Relaxed point defects in In2MgSiN4 (Pmn21)

Each is one defect in a periodic cell, named by the atoms that it adds and removes. Nearby atoms may have rearranged, and its site needn't be the most stable one. Unless it was free, the lattice is the bulk crystal's, which may come from another functional.

Si in place of one N atom (In16Mg8N31Si9, charge +2, atomic moments summing to 0.5 μB), loosely relaxed in r2SCAN:
64
Lattice="6.7298 5.7163 -5.383 6.7298 -5.7163 -5.383 -6.7298 5.7163 -5.383" pbc="T T T"
N 6.685 4.743 -14.409
In 8.394 3.868 -13.487
In 5.1 3.775 -13.382
Si 3.351 6.707 -13.408
N 3.332 6.733 -11.688
N 5.316 3.847 -11.271
N 1.437 3.902 -11.271
N 8.229 3.942 -11.322
N 1.535 9.642 -11.258
Mg 3.39 4.821 -10.961
In 1.644 1.784 -10.838
In 1.626 7.537 -10.766
Si 0.054 10.403 -10.769
In 5.027 1.811 -10.71
In 8.419 1.964 -10.664
Si 6.757 4.726 -10.732
N -0.072 4.689 -9.049
N 6.766 4.723 -9
N 6.639 -0.984 -8.891
N 3.499 5.139 -8.947
N 3.309 -0.619 -8.674
N -1.921 1.751 -8.663
N 1.838 1.77 -8.676
N 4.831 1.775 -8.585
N 8.577 1.76 -8.566
N -1.847 7.451 -8.592
N 1.855 7.477 -8.594
N 10.13 -0.693 -8.512
In 1.786 3.875 -8.455
Mg 0.004 6.511 -8.155
Si 3.36 6.677 -8.163
In 8.402 -1.856 -8.057
Mg -0.03 0.886 -8.099
Si 3.305 1.016 -8.059
In -1.729 3.838 -8.069
In 5.032 3.896 -8.106
Si -3.356 6.692 -8.076
In 4.92 -1.823 -8.018
Mg 6.696 0.89 -8.039
In 8.437 3.882 -8.024
N 3.249 1.093 -6.309
Si 1.877 5.068 -6.284
N 3.215 6.476 -6.35
N -3.33 6.669 -6.319
N -0.043 0.631 -6.006
N 6.689 0.628 -6
N 5.368 3.845 -5.972
N 0.302 5.993 -6.033
N 5.14 -1.759 -5.9
N -1.644 3.864 -5.865
In 5.068 -3.824 -5.441
Si 6.659 -1.004 -5.39
Mg 3.291 -0.785 -5.384
In 5.018 1.816 -5.387
In 1.544 2.049 -5.406
Mg -3.413 4.832 -5.36
In -1.72 1.759 -5.308
Si -0.201 4.483 -5.188
Mg 4.006 4.96 -5.041
N 3.356 -0.656 -3.308
N 1.885 1.789 -3.21
N -1.885 1.809 -3.121
Mg 0.011 0.869 -2.736
N -0.05 0.606 -0.654

Si in place of one N atom (In16Mg8N31Si9, charge +4, atomic moments summing to 0.5 μB), relaxed in r2SCAN:
64
Lattice="6.7298 5.7163 -5.383 6.7298 -5.7163 -5.383 -6.7298 5.7163 -5.383" pbc="T T T"
N 6.688 4.859 -14.388
In 8.356 3.886 -13.629
In 5.016 3.901 -13.501
N 3.366 1.138 -11.67
N 3.365 6.74 -11.745
N 1.312 3.978 -11.365
N 5.42 3.978 -11.364
N 8.539 4.038 -11.273
N 1.484 9.636 -11.135
In 8.328 1.746 -10.923
Mg 3.366 4.852 -10.878
In 1.63 1.927 -10.817
In 5.101 1.928 -10.816
Si 6.867 4.799 -10.781
In 1.626 7.494 -10.773
Si -0.027 10.461 -10.739
N -0.025 4.804 -9.054
N 6.756 4.804 -9.054
N 6.773 -0.857 -9.005
N 3.365 5.153 -8.812
N 10.095 -0.58 -8.728
N -1.94 1.95 -8.729
N 8.671 1.95 -8.73
N -1.904 7.52 -8.653
N 1.858 1.895 -8.644
N 4.872 1.895 -8.642
N 1.861 7.538 -8.609
In 5.105 -1.831 -8.246
Si 3.365 1.275 -8.154
Mg -0.058 6.659 -8.175
In 8.446 -1.816 -8.118
Mg -0.015 0.978 -8.12
Mg 6.745 0.978 -8.12
Si 10.095 1.044 -8.105
In 1.711 4.01 -8.115
In 5.02 4.01 -8.114
Si 3.365 6.751 -8.105
N 3.366 -0.477 -7.954
Si -3.364 6.739 -8.039
In -1.481 3.935 -7.871
In 8.212 3.935 -7.871
N 3.365 6.685 -6.361
Si 3.367 -0.691 -6.193
N 0.141 0.701 -6.053
N 6.59 0.702 -6.052
N -0.062 6.34 -6.096
N 4.924 -1.68 -5.891
N 1.493 3.964 -5.948
N 5.238 3.964 -5.947
Mg -3.364 4.858 -5.884
N -1.482 3.919 -5.752
In 5.133 -3.97 -5.54
Si 6.595 -0.917 -5.398
In -1.625 1.778 -5.391
In 1.85 1.862 -5.445
In 4.88 1.861 -5.445
Si 0.029 4.745 -5.356
Mg 3.366 4.838 -5.417
Mg 3.366 -2.301 -4.252
N 1.905 1.803 -3.27
N -1.86 1.821 -3.226
N 3.366 -0.744 -2.891
Mg 0.058 0.943 -2.792
N 0.062 0.623 -0.714

Si in place of one N atom (In16Mg8N31Si9, charge +6, atomic moments summing to 0.5 μB), loosely relaxed in r2SCAN:
64
Lattice="6.7298 5.7163 -5.383 6.7298 -5.7163 -5.383 -6.7298 5.7163 -5.383" pbc="T T T"
N 6.73 4.709 -14.359
In 5.17 3.505 -13.738
In 8.492 3.91 -13.484
Si 4.732 5.824 -12.607
N 3.457 6.721 -11.734
N 10.084 0.966 -11.632
N 5.299 4.562 -11.596
N 1.497 3.934 -11.297
N 8.191 3.991 -11.324
N 1.47 9.611 -11.284
In 8.358 1.861 -10.873
In 1.776 1.893 -10.843
Si 6.769 4.594 -10.68
Si 0.015 4.687 -10.719
In 1.619 7.561 -10.682
Si -0.003 10.402 -10.745
In 5.043 1.492 -10.606
Mg 3.201 4.854 -10.63
N 6.782 -0.956 -8.978
N 0.027 4.647 -8.984
N 6.652 4.776 -9.025
N 3.393 -0.611 -8.745
Mg 0.155 0.975 -8.737
N 1.945 1.838 -8.66
N 8.462 1.898 -8.694
N -1.849 7.268 -8.703
N 3.365 5.097 -8.641
N 1.892 7.516 -8.553
N 10.246 -0.567 -8.46
N 4.874 1.801 -8.525
N -1.846 1.605 -8.43
Si 9.847 1.182 -8.173
Mg 6.73 0.879 -8.052
Si 3.339 0.994 -8.061
Mg 0.044 6.497 -8.111
Si -3.355 6.616 -8.078
In 8.44 -1.86 -8.036
In 5.053 -1.745 -8.011
In -1.661 3.875 -8.023
In 1.719 3.865 -8.008
In 4.977 3.888 -7.995
In 8.365 3.949 -8.038
Si 3.365 6.715 -8.002
N 3.285 0.93 -6.318
N -3.322 6.66 -6.34
N 6.792 0.6 -6
N 0.023 6.338 -6.033
N 6.767 -5.063 -5.861
N 5.225 -1.764 -5.855
N -1.456 3.979 -5.883
N 1.543 3.94 -5.85
N 5.225 3.893 -5.832
In 5.064 -3.839 -5.497
In 5.065 1.728 -5.508
Mg 3.362 -0.896 -5.352
Mg -3.413 4.79 -5.42
In 1.703 1.887 -5.324
Si 0.06 4.719 -5.331
Mg 3.402 4.848 -5.347
In -1.623 2.033 -5.15
N 3.351 -0.74 -3.282
N 1.897 1.752 -3.184
N -1.852 1.819 -3.075
Mg 0.012 0.91 -2.621

Si in place of one Mg atom (In16Mg7N32Si9, charge +2), loosely relaxed in r2SCAN:
64
Lattice="6.7298 5.7163 -5.383 6.7298 -5.7163 -5.383 -6.7298 5.7163 -5.383" pbc="T T T"
N 6.713 4.737 -14.391
In 5.009 3.876 -13.487
In 8.408 3.882 -13.457
Si 3.364 6.658 -13.445
N 3.364 6.46 -11.613
N 6.712 0.657 -11.377
N 8.075 3.885 -11.298
N 1.495 9.649 -11.307
N 1.774 4.067 -11.214
N 4.954 4.068 -11.213
In 1.703 1.831 -10.759
In 5.025 1.832 -10.758
In 8.403 1.803 -10.753
Si 3.363 4.89 -10.76
In 1.644 7.582 -10.778
Si 0.002 10.442 -10.758
Si 0.073 4.768 -10.722
Si 6.654 4.768 -10.723
N 6.745 -0.98 -9.008
N 0.037 4.753 -8.995
N 6.69 4.754 -8.995
N 3.364 5.116 -8.965
N 3.364 -0.652 -8.678
N 10.094 -0.65 -8.737
N 1.882 1.789 -8.6
N 4.846 1.789 -8.6
N -1.871 7.505 -8.587
N 1.869 7.516 -8.63
N -1.897 1.777 -8.548
N 8.625 1.778 -8.548
In 5.049 -1.834 -8.073
In 8.45 -1.84 -8.104
Mg 0.003 0.882 -8.101
Mg 6.725 0.882 -8.101
Si 3.364 0.987 -8.053
In -1.696 3.897 -8.096
In 1.703 3.865 -8.074
In 5.026 3.865 -8.074
In 8.422 3.897 -8.096
Mg 0.005 6.615 -8.079
Si -3.366 6.704 -8.067
Si 3.364 6.758 -8.134
N 3.364 6.644 -6.387
N 3.364 0.961 -6.308
N -3.366 6.669 -6.323
N 6.746 -5.059 -5.995
N -0.023 0.646 -6.021
N 6.751 0.646 -6.021
N 5.384 -1.833 -5.915
N -1.497 3.933 -5.924
N 1.494 3.937 -5.926
N 5.235 3.936 -5.926
In 5.055 -3.914 -5.369
Mg 3.364 -0.899 -5.425
In 1.668 1.831 -5.381
In 5.061 1.83 -5.38
In -1.646 1.866 -5.396
Si -0.004 4.725 -5.375
Mg -3.366 4.827 -5.389
Mg 3.365 4.817 -5.408
N 3.363 -0.636 -3.356
N -1.872 1.799 -3.247
N 1.869 1.789 -3.204
Mg -0.007 0.899 -2.697

Si in place of one In atom (In15Mg8N32Si9, charge +1), loosely relaxed in r2SCAN:
64
Lattice="6.7298 5.7163 -5.383 6.7298 -5.7163 -5.383 -6.7298 5.7163 -5.383" pbc="T T T"
N 6.76 4.726 -14.393
In 5.045 3.889 -13.48
In 8.451 3.863 -13.45
N 3.351 6.634 -11.708
N 3.113 1.166 -11.63
N 5.256 3.926 -11.315
N 8.237 3.926 -11.286
N 1.518 9.632 -11.323
N 1.422 3.582 -11.23
Si 1.684 1.836 -10.782
In 8.397 1.815 -10.794
In 5.032 1.852 -10.795
Si 6.741 4.732 -10.782
Mg 3.376 4.772 -10.798
In 1.676 7.533 -10.771
Si 0.094 10.467 -10.74
N 6.74 -1.004 -9.031
N 1.938 1.783 -8.981
N -0.02 4.706 -9.016
N 6.739 4.782 -9.028
N 3.373 -0.65 -8.743
N 10.07 -0.674 -8.702
N 3.36 5.056 -8.732
N -1.89 1.764 -8.619
N 4.891 1.79 -8.635
N 8.602 1.768 -8.62
N -1.917 7.502 -8.589
N 1.877 7.485 -8.598
Mg 0.007 0.884 -8.185
Si 3.391 0.995 -8.18
In 5.026 -1.855 -8.109
In 8.412 -1.881 -8.07
Mg 6.744 0.85 -8.122
Si 10.082 0.967 -8.074
In 1.698 3.846 -8.146
In -1.721 3.857 -8.075
In 5.051 3.89 -8.107
In 8.417 3.855 -8.115
Mg -0.017 6.576 -8.116
Si 3.372 6.687 -8.075
N 3.335 1.039 -6.421
N 3.394 6.666 -6.324
N 0.008 0.636 -6.091
N 6.768 0.544 -6.025
N 1.469 3.919 -5.981
N -0.042 6.35 -6.031
N 7.004 -4.918 -5.867
N 5.198 -1.801 -5.929
N -1.522 3.927 -5.914
N 5.311 4.005 -5.934
In 5.085 -3.881 -5.395
Si 6.7 -1.093 -5.364
Mg 3.357 -0.84 -5.407
In -1.673 1.806 -5.403
In 1.641 1.845 -5.415
In 5.08 1.842 -5.427
Si -0.017 4.708 -5.4
Mg 3.359 4.814 -5.417
Mg -3.396 4.86 -5.436
N 3.352 -0.611 -3.262
N 1.841 1.788 -3.283
N -1.86 1.756 -3.218
Mg 0.03 0.902 -2.688
Si 3.292 1.036 -2.678

In in place of one N atom (In17Mg8N31Si8, charge +2), loosely relaxed in r2SCAN:
64
Lattice="6.7298 5.7163 -5.383 6.7298 -5.7163 -5.383 -6.7298 5.7163 -5.383" pbc="T T T"
N 6.606 4.729 -14.432
In 5.001 3.698 -13.391
In 8.344 3.887 -13.448
N 3.344 6.691 -11.769
N 5.236 3.831 -11.29
N 1.432 3.914 -11.304
N 8.185 3.895 -11.29
N 1.536 9.598 -11.316
Mg 3.374 4.816 -10.93
In 1.627 1.783 -10.818
In 8.37 1.81 -10.787
Si 0.092 10.345 -10.807
In 5.045 1.758 -10.712
Si 6.694 4.671 -10.745
In 1.683 7.517 -10.731
Mg 11.486 -0.151 -10.035
N -0.034 4.687 -9.033
N 6.697 4.712 -9.006
N 3.47 5.219 -8.951
N 6.634 -0.922 -8.921
N 10.027 -0.714 -8.752
N -1.943 1.67 -8.786
N 3.235 -0.599 -8.721
N 1.798 1.784 -8.664
N 4.786 1.786 -8.567
N 8.536 1.754 -8.634
N -1.9 7.403 -8.616
N 1.851 7.507 -8.554
In 1.813 3.905 -8.375
In 8.329 -1.903 -8.081
In 4.895 -1.738 -8.103
Mg -0.017 0.889 -8.093
Si 3.267 1.027 -8.058
Si 10.004 0.986 -8.103
In -1.718 3.795 -8.103
In 8.398 3.839 -8.111
In 4.956 3.899 -8.091
Mg -0.021 6.515 -8.097
Si 3.367 6.722 -8.096
Mg 6.678 0.933 -8.038
Si -3.386 6.642 -8.046
N 3.231 1.029 -6.304
N 3.394 6.592 -6.293
N -3.371 6.657 -6.303
N 5.158 -1.58 -5.956
N -0.084 0.576 -6.033
N 6.725 0.692 -5.977
N 0.024 6.202 -6.011
N -1.583 3.846 -5.907
N 5.284 3.9 -5.921
In 2.634 4.449 -5.874
In 5.07 -3.592 -5.635
Si 6.702 -0.937 -5.388
Mg 3.261 -0.818 -5.38
In 4.991 1.816 -5.401
Mg -3.416 4.814 -5.411
In -1.723 1.754 -5.317
In 1.499 1.852 -5.317
Si -0.205 4.658 -5.24
N 3.345 -0.703 -3.301
N 1.832 1.714 -3.146
N -1.88 1.863 -3.125
Mg -0.039 0.832 -2.693
N -0.109 0.594 -0.591

In in place of one N atom (In17Mg8N31Si8, charge +4), relaxed in r2SCAN:
64
Lattice="6.7298 5.7163 -5.383 6.7298 -5.7163 -5.383 -6.7298 5.7163 -5.383" pbc="T T T"
N 6.61 4.727 -14.434
In 8.363 3.88 -13.476
In 5.007 3.699 -13.365
N 3.353 6.681 -11.732
N 1.441 3.899 -11.263
N 5.21 3.917 -11.273
N 8.18 3.928 -11.316
N 1.494 9.585 -11.336
In 1.607 1.756 -10.804
In 8.356 1.861 -10.772
Mg 3.351 4.83 -10.825
In 4.977 1.853 -10.735
Si 6.701 4.706 -10.747
In 1.673 7.517 -10.739
Mg 11.585 -0.1 -9.898
N 6.708 -0.991 -9.034
N -0.076 4.713 -9.035
N 6.692 4.727 -9.01
N 3.279 -0.63 -8.772
N -1.935 1.683 -8.758
N 10.037 -0.701 -8.741
N 3.348 5.075 -8.728
N 1.829 1.753 -8.63
N 4.823 1.764 -8.596
N 8.543 1.756 -8.625
N -1.912 7.423 -8.63
N 1.836 7.488 -8.561
In 1.686 3.827 -8.377
In 4.928 -1.793 -8.156
Mg 0.005 0.885 -8.058
Mg 6.703 0.9 -8.071
Si 3.327 0.982 -8.084
Si 10.006 0.995 -8.074
In -1.76 3.802 -8.148
In 8.389 3.843 -8.123
In 5.007 3.857 -8.087
Mg -0.046 6.557 -8.125
Si 3.314 6.686 -8.054
In 8.371 -1.9 -8.024
N 3.335 0.957 -6.343
N 3.343 6.569 -6.258
N -3.399 6.669 -6.331
N 5.181 -1.622 -6.011
N -0.04 0.641 -6.004
N 6.738 0.67 -6.009
N -1.54 3.864 -5.96
N -0.033 6.341 -6.04
N 5.189 3.928 -5.898
In 5.047 -3.62 -5.651
In 2.767 4.492 -5.66
Mg -3.442 4.813 -5.457
Mg 3.301 -0.869 -5.413
Si 6.698 -0.948 -5.401
In 1.662 1.726 -5.358
In 5.033 1.805 -5.401
Si 6.793 4.625 -5.436
In -1.708 1.781 -5.331
Si -0.352 4.868 -5.293
N 3.321 -0.684 -3.333
N 1.828 1.755 -3.21
N -1.921 1.791 -3.146
Mg -0.043 0.84 -2.711
Si 3.335 0.943 -2.691
N -0.123 0.59 -0.596

In in place of one N atom (In17Mg8N31Si8, charge +6), loosely relaxed in r2SCAN:
64
Lattice="6.7298 5.7163 -5.383 6.7298 -5.7163 -5.383 -6.7298 5.7163 -5.383" pbc="T T T"
N 6.701 4.625 -14.396
In 5 3.833 -13.469
In 8.372 3.839 -13.415
N 3.357 6.832 -11.722
N 3.431 0.863 -11.569
N 6.712 0.717 -11.404
N 5.22 3.9 -11.325
N 8.241 3.973 -11.259
N 1.431 9.63 -11.305
N 1.512 4.007 -11.23
In 1.61 1.835 -10.979
Mg 3.466 4.949 -10.968
Si 6.668 4.652 -10.822
In 1.61 7.558 -10.759
In 5.017 1.898 -10.675
In 8.424 1.867 -10.743
N -0.072 4.859 -9.082
N 6.777 4.867 -9.062
N 6.726 -0.891 -9.002
In 1.81 4.06 -8.873
N 3.502 5.192 -8.848
N 10.081 -0.607 -8.667
N -1.939 1.833 -8.657
N 3.308 -0.583 -8.553
N 8.555 1.801 -8.614
N 1.778 1.87 -8.618
N -1.909 7.497 -8.564
N 1.843 7.508 -8.61
N 4.79 1.851 -8.536
Mg -0.176 0.771 -8.346
In -1.674 3.882 -8.185
In 5.01 -1.794 -8.1
In 8.433 -1.789 -8.073
Mg 6.694 0.989 -8.067
Si 10.051 1.066 -8.075
In 5.048 3.942 -8.069
Mg -0.019 6.656 -8.103
Si 3.335 6.771 -8.097
Si 3.311 1.077 -8.038
In 8.407 3.837 -8.031
Si -3.297 6.709 -7.908
In 1.178 2.419 -6.575
N 3.332 6.683 -6.352
N 3.094 1.241 -6.244
N -0.626 3.594 -6.173
N -0.005 0.608 -6.092
N 6.639 0.706 -6.05
N 5.284 -1.794 -5.992
N 6.655 -5.089 -5.894
N 5.238 3.913 -5.939
Mg 3.491 -1.043 -5.536
In 5.016 -3.823 -5.415
Si 6.67 -0.904 -5.442
Si 6.697 4.677 -5.358
In -1.671 1.768 -5.33
In 4.988 1.878 -5.347
Si -0.171 4.965 -5.268
Mg 3.679 5.011 -5.297
Mg -3.735 4.924 -5.179
In 1.698 0.621 -4.581
N 3.308 -0.58 -3.37
N -1.904 1.878 -3.218
N 1.833 1.786 -2.856
Mg -0.186 0.912 -2.53

In in place of one N atom (In17Mg8N31Si8, charge -2), loosely relaxed in r2SCAN:
64
Lattice="6.7298 5.7163 -5.383 6.7298 -5.7163 -5.383 -6.7298 5.7163 -5.383" pbc="T T T"
N 6.746 4.709 -14.378
In 5.082 3.796 -13.407
In 8.416 3.871 -13.368
Si 3.412 6.788 -13.38
N 10.206 1.066 -11.732
N 3.389 6.865 -11.661
N 6.556 0.771 -11.389
N 1.47 3.994 -11.422
N 5.171 3.86 -11.269
N 1.531 9.662 -11.311
N 8.181 3.816 -11.215
In 1.648 1.871 -10.961
Mg 3.38 4.925 -10.974
In 8.395 1.664 -10.771
Si 6.659 4.597 -10.726
In 1.656 7.594 -10.721
Si 0.079 10.417 -10.74
In 4.939 1.868 -10.649
N -0.013 4.788 -9.102
N 6.674 4.678 -8.983
N 6.589 -0.819 -8.935
N 3.436 5.209 -8.928
N 1.878 1.702 -8.8
N 3.304 -0.681 -8.728
N -1.837 1.847 -8.594
N 8.63 1.767 -8.6
N -1.922 7.466 -8.628
N 1.87 7.516 -8.56
N 10.238 -0.579 -8.502
N 4.789 1.808 -8.509
In 8.435 -1.824 -8.35
In 1.771 3.859 -8.411
In 4.981 -1.808 -8.069
Mg 0.033 0.886 -8.118
Si 3.302 0.944 -8.082
In 8.416 3.858 -8.093
Mg -0.016 6.59 -8.095
Si 3.403 6.746 -8.112
Mg 6.704 0.979 -8.03
In -1.631 3.929 -8.026
In 4.891 3.923 -8.016
Si -3.377 6.659 -8.027
N 3.341 0.743 -6.35
N -3.351 6.649 -6.3
N -0.099 0.437 -6.083
N 6.702 0.735 -5.994
N 5.248 -1.737 -5.939
In 1.858 3.908 -5.882
N 5.396 3.889 -5.919
N -1.665 4.003 -5.867
Si 6.724 -0.922 -5.451
In 5.136 -3.751 -5.369
Mg 3.369 -1.011 -5.365
In -1.556 1.888 -5.383
In 4.906 1.852 -5.424
Mg -3.454 4.845 -5.378
In 1.602 1.473 -5.279
Si -0.245 4.881 -5.309
Mg 3.919 5.098 -5.172
N 3.371 -0.678 -3.316
N -1.836 1.835 -3.23
N 1.804 1.649 -3.039
Mg -0.07 0.822 -2.671
N -0.045 0.619 -0.598

In in place of one N atom (In17Mg8N31Si8, charge -4), loosely relaxed in r2SCAN:
64
Lattice="6.7298 5.7163 -5.383 6.7298 -5.7163 -5.383 -6.7298 5.7163 -5.383" pbc="T T T"
N 6.727 4.527 -14.506
In 8.404 3.852 -13.417
In 5.056 3.924 -13.346
N 3.101 6.363 -11.93
N 1.429 9.658 -11.429
N 1.443 3.95 -11.29
N 5.175 3.677 -11.173
N 8.243 3.866 -11.241
In 1.75 1.886 -10.947
In 8.396 1.797 -10.772
In 5.045 1.616 -10.691
Si 6.676 4.537 -10.706
Si -0.011 4.765 -10.718
Mg 3.381 4.81 -10.747
In 1.838 7.604 -10.727
N 6.749 -0.943 -9.002
N -0.023 4.696 -8.983
N 6.723 4.654 -8.961
Mg -0.021 0.895 -8.911
N -2.086 1.821 -8.892
N 10.151 -0.721 -8.846
N 2.017 1.838 -8.795
N 3.306 -0.613 -8.65
N 8.52 1.743 -8.657
N 3.336 5.069 -8.692
N -1.869 7.511 -8.558
N 4.917 1.7 -8.541
N 1.809 7.447 -8.476
Si 10.018 0.914 -8.191
In 5.014 -1.766 -8.093
In 4.984 3.814 -8.131
In 8.488 3.825 -8.146
Mg -0.027 6.557 -8.079
In 8.472 -1.75 -8.05
Mg 6.77 0.879 -7.98
Si 3.37 1.021 -8.045
In -1.689 3.742 -8.023
In 1.652 3.802 -8.028
Si -3.325 6.679 -8.025
Si 3.309 6.675 -7.97
In -0.387 0.914 -6.41
N 3.399 1.064 -6.305
N -3.35 6.55 -6.301
N 3.279 6.557 -6.264
N 5.218 3.909 -5.995
N 0.039 6.383 -6.028
N 5.219 -1.645 -5.935
N 6.78 0.703 -5.891
N 1.545 4.027 -5.883
N -1.491 4.21 -5.94
N 6.724 -5.06 -5.836
In 4.966 -3.784 -5.665
Si 6.707 4.643 -5.458
Mg 3.33 -0.803 -5.407
Mg -3.435 4.72 -5.362
Si 0.036 4.772 -5.387
Mg 3.403 4.764 -5.448
In 5.095 1.86 -5.332
In 1.681 1.919 -5.236
In -2.167 2.187 -5.108
N 3.395 -0.634 -3.349
N 1.918 1.829 -3.022
Mg 0 0.867 -2.785
N -1.86 1.798 -2.765

In in place of one N atom (In17Mg8N31Si8, charge +3, atomic moments summing to 0.6 μB), loosely relaxed in r2SCAN:
64
Lattice="6.7298 5.7163 -5.383 6.7298 -5.7163 -5.383 -6.7298 5.7163 -5.383" pbc="T T T"
N 6.603 4.727 -14.435
In 8.352 3.885 -13.464
In 4.999 3.7 -13.382
N 3.353 6.691 -11.75
N 1.436 3.906 -11.294
N 5.223 3.876 -11.285
N 8.184 3.914 -11.303
N 1.51 9.59 -11.327
Mg 3.36 4.823 -10.885
In 1.618 1.775 -10.81
In 8.368 1.84 -10.78
Si 0.073 10.343 -10.813
In 5.008 1.812 -10.723
Si 6.697 4.688 -10.748
In 1.679 7.517 -10.733
Mg 11.522 -0.128 -9.976
N 6.665 -0.95 -8.97
N -0.048 4.696 -9.035
N 6.695 4.719 -9.01
N 3.412 5.152 -8.856
N -1.94 1.675 -8.775
N 10.028 -0.707 -8.745
N 3.256 -0.616 -8.748
N 1.814 1.77 -8.649
N 4.805 1.775 -8.581
N 8.54 1.756 -8.629
N -1.906 7.411 -8.622
N 1.844 7.499 -8.555
In 1.755 3.871 -8.348
In 8.347 -1.906 -8.06
In 4.91 -1.764 -8.126
Mg -0.007 0.887 -8.082
Mg 6.69 0.92 -8.051
Si 3.296 1.004 -8.073
Si 10.006 0.992 -8.088
In -1.732 3.797 -8.131
In 8.393 3.841 -8.117
In 4.979 3.88 -8.093
Mg -0.033 6.535 -8.113
Si 3.342 6.703 -8.078
N 3.287 0.988 -6.325
N 3.369 6.569 -6.276
N -3.384 6.66 -6.313
N 5.171 -1.603 -5.981
N -0.06 0.609 -6.022
N 6.732 0.681 -5.991
N -0.006 6.284 -6.025
N -1.549 3.857 -5.935
N 5.226 3.915 -5.911
In 2.677 4.467 -5.76
In 5.063 -3.607 -5.643
Si 6.705 -0.945 -5.394
Mg 3.286 -0.847 -5.394
In 5.013 1.809 -5.4
Mg -3.429 4.812 -5.434
In -1.709 1.77 -5.323
In 1.591 1.771 -5.329
Si -0.28 4.784 -5.266
N 3.337 -0.697 -3.314
N 1.828 1.724 -3.167
N -1.898 1.829 -3.136
Mg -0.043 0.833 -2.698
Si 3.341 0.93 -2.672
N -0.116 0.591 -0.593

In in place of one N atom (In17Mg8N31Si8, charge +1, atomic moments summing to 0.6 μB), loosely relaxed in r2SCAN:
64
Lattice="6.7298 5.7163 -5.383 6.7298 -5.7163 -5.383 -6.7298 5.7163 -5.383" pbc="T T T"
N 6.613 4.724 -14.428
In 8.359 3.892 -13.45
In 5.03 3.706 -13.379
N 3.379 6.808 -11.716
N 6.62 0.71 -11.364
N 1.437 3.919 -11.337
N 5.232 3.927 -11.291
N 8.196 3.91 -11.283
N 1.573 9.621 -11.293
Mg 3.374 4.883 -10.988
In 1.621 1.79 -10.867
In 8.375 1.815 -10.774
Si 0.11 10.365 -10.793
In 4.975 1.892 -10.679
Si 6.707 4.698 -10.731
In 1.667 7.538 -10.712
Mg 11.23 -0.374 -10.204
N -0.054 4.718 -9.067
N 6.697 4.697 -8.996
N 3.464 5.208 -8.979
N 6.608 -0.891 -8.921
N 3.263 -0.635 -8.756
N -1.924 1.693 -8.765
N 1.806 1.722 -8.713
N 10.087 -0.688 -8.552
N 4.771 1.809 -8.553
N 8.566 1.757 -8.621
N -1.911 7.417 -8.641
In 1.794 3.865 -8.473
N 1.844 7.497 -8.528
In 8.347 -1.877 -8.149
In 4.909 -1.76 -8.08
Mg -0.034 0.878 -8.113
Si 3.28 0.987 -8.091
Si 10.05 1.015 -8.054
In -1.69 3.802 -8.096
In 8.402 3.84 -8.084
In 4.924 3.923 -8.055
Mg -0.033 6.527 -8.083
Si 3.346 6.679 -8.087
Mg 6.677 0.954 -8.046
Si -3.375 6.647 -8.036
N 3.316 0.885 -6.346
N 3.352 6.482 -6.282
N -3.358 6.677 -6.304
N -0.03 0.628 -6
N 6.73 0.683 -6.001
N 5.381 3.855 -5.955
N 5.173 -1.668 -5.95
N -1.502 3.897 -5.907
In 2.198 4.325 -5.925
In 5.075 -3.692 -5.57
Si 6.698 -0.953 -5.415
Mg 3.318 -0.902 -5.363
In 4.995 1.818 -5.424
Mg -3.369 4.829 -5.423
In 1.684 1.705 -5.282
In -1.669 1.819 -5.279
Si -0.208 4.858 -5.255
N 3.353 -0.702 -3.288
N 1.82 1.696 -3.111
N -1.889 1.839 -3.09
Mg -0.047 0.817 -2.692
N -0.088 0.584 -0.618

In in place of one N atom (In17Mg8N31Si8, charge -1, atomic moments summing to 0.6 μB), loosely relaxed in r2SCAN:
64
Lattice="6.7298 5.7163 -5.383 6.7298 -5.7163 -5.383 -6.7298 5.7163 -5.383" pbc="T T T"
N 6.73 4.719 -14.376
In 5.064 3.798 -13.425
In 8.414 3.878 -13.39
Si 3.383 6.773 -13.41
N 3.376 6.834 -11.689
N 6.572 0.764 -11.375
N 1.471 3.972 -11.383
N 5.197 3.905 -11.295
N 1.538 9.656 -11.301
N 8.189 3.86 -11.233
Mg 3.383 4.917 -10.976
In 1.64 1.84 -10.922
In 8.384 1.726 -10.778
In 4.957 1.899 -10.66
Si 6.677 4.643 -10.729
In 1.655 7.581 -10.726
Si 0.081 10.408 -10.738
N -0.032 4.786 -9.095
N 6.682 4.69 -8.986
N 6.612 -0.839 -8.944
N 3.464 5.222 -8.945
N 1.86 1.725 -8.756
N 3.302 -0.662 -8.734
N 10.171 -0.607 -8.561
N -1.855 1.818 -8.611
N 8.614 1.776 -8.614
N -1.921 7.466 -8.625
N 1.863 7.513 -8.56
N 4.787 1.814 -8.521
In 1.794 3.901 -8.476
In 8.4 -1.849 -8.27
In 4.971 -1.792 -8.07
Mg 0.023 0.888 -8.106
Si 3.302 0.958 -8.077
In 8.412 3.863 -8.083
Mg -0.021 6.586 -8.085
Si 3.392 6.744 -8.109
Mg 6.701 0.977 -8.047
In -1.647 3.905 -8.039
In 4.907 3.92 -8.026
Si -3.368 6.661 -8.009
N 3.359 0.752 -6.346
N -3.343 6.662 -6.283
N 3.439 6.731 -6.34
N -0.059 0.525 -6.036
N 6.713 0.713 -6.009
N 5.241 -1.747 -5.941
In 1.86 3.893 -5.941
N 5.405 3.865 -5.925
N -1.645 3.974 -5.873
In 5.118 -3.762 -5.387
Mg 3.376 -1.009 -5.364
Si 6.715 -0.933 -5.443
In 4.943 1.828 -5.422
In -1.61 1.866 -5.36
Mg -3.437 4.842 -5.383
Si -0.248 4.872 -5.311
In 1.684 1.461 -5.207
Mg 3.965 5.085 -5.185
N 3.367 -0.672 -3.308
N -1.847 1.845 -3.206
N 1.805 1.658 -3.017
Mg -0.076 0.823 -2.664
N -0.056 0.607 -0.598
